Relaxed structures from a DFT study of these cases:
- bulk wurtzite AlN; stress-free
- bulk fcc Pt; stress-free
- a shorted capacitor of wurtzite AlN (0001) between Pt(111) electrodes; 8 cation planes thick, fcc Pt strained to fit the film, abrupt single-domain model

They can include metastable forms, forms that only their symmetry keeps from distorting, and reference structures, such as a clean host or a free molecule. Many lattices were held, and may come from another functional. Learned potentials proposed many of the starting structures, and made any amorphous part.

A periodic stack of film and electrode (24 Al, 24 N and 20 Pt atoms), relaxed in r2SCAN+rVV10 with its third lattice vector free:
68
Lattice="0 5.3705 0 -4.651 2.6853 0 -1.3291 1.5568 32.165" pbc="T T T"
Al -1.438 2.507 0.025
Al -4.539 7.88 0.026
N -2.987 5.195 1.813
N -1.438 2.506 1.91
N -4.541 7.881 1.912
Al -2.988 3.417 2.462
Al -4.528 6.082 2.462
Al -1.45 6.082 2.467
N -2.989 3.414 4.359
N -4.532 6.086 4.36
N -1.447 6.086 4.362
Al -1.439 2.511 4.941
Al -4.539 7.881 4.941
Al -2.99 5.195 4.962
N -1.438 2.513 6.842
N -4.538 7.884 6.841
N -2.988 5.198 6.854
Al -2.988 3.406 7.435
Al -4.54 6.095 7.434
Al -1.436 6.095 7.434
N -2.989 3.41 9.333
N -4.539 6.096 9.332
N -1.437 6.096 9.332
Al -1.438 2.516 9.92
Al -2.989 5.201 9.919
Al -4.539 7.886 9.922
N -1.439 2.516 11.814
N -2.991 5.202 11.817
N -4.54 7.886 11.818
Al -2.988 3.41 12.402
Al -4.543 6.096 12.405
Al -1.44 6.098 12.402
N -2.986 3.41 14.297
N -4.545 6.095 14.303
N -1.439 6.1 14.296
Al -1.443 2.512 14.897
Al -2.987 5.202 14.88
Al -4.54 7.891 14.882
N -1.443 2.508 16.813
N -2.991 5.203 16.768
N -4.536 7.89 16.774
Al -2.992 3.427 17.422
Al -4.537 6.105 17.38
Al -1.439 6.066 17.436
Pt -1.647 4.76 19.718
Pt -1.66 2.061 19.808
Pt -3.969 3.425 19.784
Pt -3.994 6.097 19.81
Pt -5.484 6.038 22.233
Pt -3.155 7.381 22.225
Pt -3.166 4.689 22.269
Pt -5.495 8.72 22.257
Pt -1.983 2.754 24.626
Pt -4.312 6.777 24.601
Pt -4.322 4.087 24.706
Pt -1.995 5.428 24.706
Pt -5.506 6.072 27.014
Pt -3.13 7.433 26.952
Pt -3.126 4.773 27.149
Pt -5.428 8.776 27.144
Pt -4.302 6.755 29.245
Pt -2.089 2.672 29.566
Pt -4.335 4.186 29.589
Pt -1.892 5.337 29.589
N -4.316 4.898 31.633
N -5.92 7.678 31.632
N -2.713 7.676 31.609
Al -4.317 6.75 32.026
